Relaxed structures: I4/mmm Bi2O2Te(103) on F-43m InP(110)

2 cells of Bi2O2Te(103) on 3 of InP(110), with [010] along [1-10]; the film is strained by +4.6% and +1.3% in the plane and −2.7% along its normal. The learned potential PET-MAD placed the film on the substrate, for up to three pairs of terminations. DFT then relaxed up to 6 Å on each side of the interface, with the rest of the substrate held and the rest of the film rigid, and the same atoms of each slab alone.

The strained slab of I4/mmm Bi2O2Te(103) alone (32 Bi, 32 O and 16 Te atoms), relaxed in r2SCAN+rVV10:
80
Lattice="4.162 0 0 0 17.658 0 0 0 34.56" pbc="T T F"
O 2.125 2.008 6.831
O 4.102 10.838 6.833
Bi 2.17 4.153 7.368
Te 0.092 6.826 7.441
Bi 4.055 12.983 7.369
Te 1.973 15.656 7.441
Bi 0.339 1.153 7.579
Bi 1.725 9.981 7.58
O 0.062 3.313 8.107
O 2.001 12.141 8.107
O 2.11 4.512 9.543
O 4.115 13.342 9.545
Bi 1.957 6.832 9.924
Bi 0.108 15.661 9.924
Te 1.835 0.831 10.174
Te 0.227 9.659 10.174
Bi 0.066 3.791 10.456
Bi 1.999 12.619 10.456
O 0.076 5.938 10.927
O 1.989 14.767 10.928
O 2.072 7.327 12.374
O 4.153 16.157 12.374
Bi 4.155 0.728 12.887
Bi 2.074 9.557 12.887
Te 2.071 3.599 13.051
Te 4.152 12.428 13.051
Bi 4.156 6.523 13.207
Bi 2.075 15.352 13.207
O 4.152 8.732 13.728
O 2.071 17.561 13.728
O 4.153 1.261 15.196
O 2.072 10.09 15.196
Bi 4.155 3.491 15.709
Bi 2.074 12.32 15.709
Te 2.071 6.361 15.873
Te 4.152 15.19 15.873
Bi 2.075 0.456 16.028
Bi 4.156 9.285 16.028
O 2.071 2.666 16.55
O 4.152 11.495 16.55
O 4.153 4.023 18.018
O 2.072 12.852 18.018
Bi 4.155 6.253 18.531
Bi 2.074 15.082 18.531
Te 4.152 0.294 18.695
Te 2.071 9.124 18.695
Bi 2.075 3.218 18.85
Bi 4.156 12.047 18.85
O 2.071 5.428 19.372
O 4.152 14.257 19.372
O 4.153 6.785 20.84
O 2.072 15.614 20.84
Bi 2.074 0.186 21.352
Bi 4.155 9.015 21.352
Te 4.152 3.057 21.516
Te 2.071 11.886 21.516
Bi 2.075 5.981 21.672
Bi 4.156 14.81 21.672
O 2.071 8.19 22.194
O 4.152 17.019 22.194
O 2.086 0.752 23.618
O 0.005 9.581 23.618
Bi 1.964 2.903 24.091
Bi 4.045 11.732 24.091
Te 0.196 5.842 24.364
Te 2.277 14.671 24.364
Bi 1.881 8.691 24.647
Bi 3.962 17.52 24.647
O 4.117 2.171 25.017
O 2.036 11.001 25.017
O 2.012 3.376 26.467
O 4.093 12.205 26.467
Bi 1.736 5.559 26.96
Bi 3.817 14.388 26.96
Te 4.158 8.638 27.093
Te 2.077 17.467 27.093
Bi 4.046 2.572 27.192
Bi 1.965 11.401 27.192
O 4.088 4.704 27.701
O 2.007 13.533 27.701
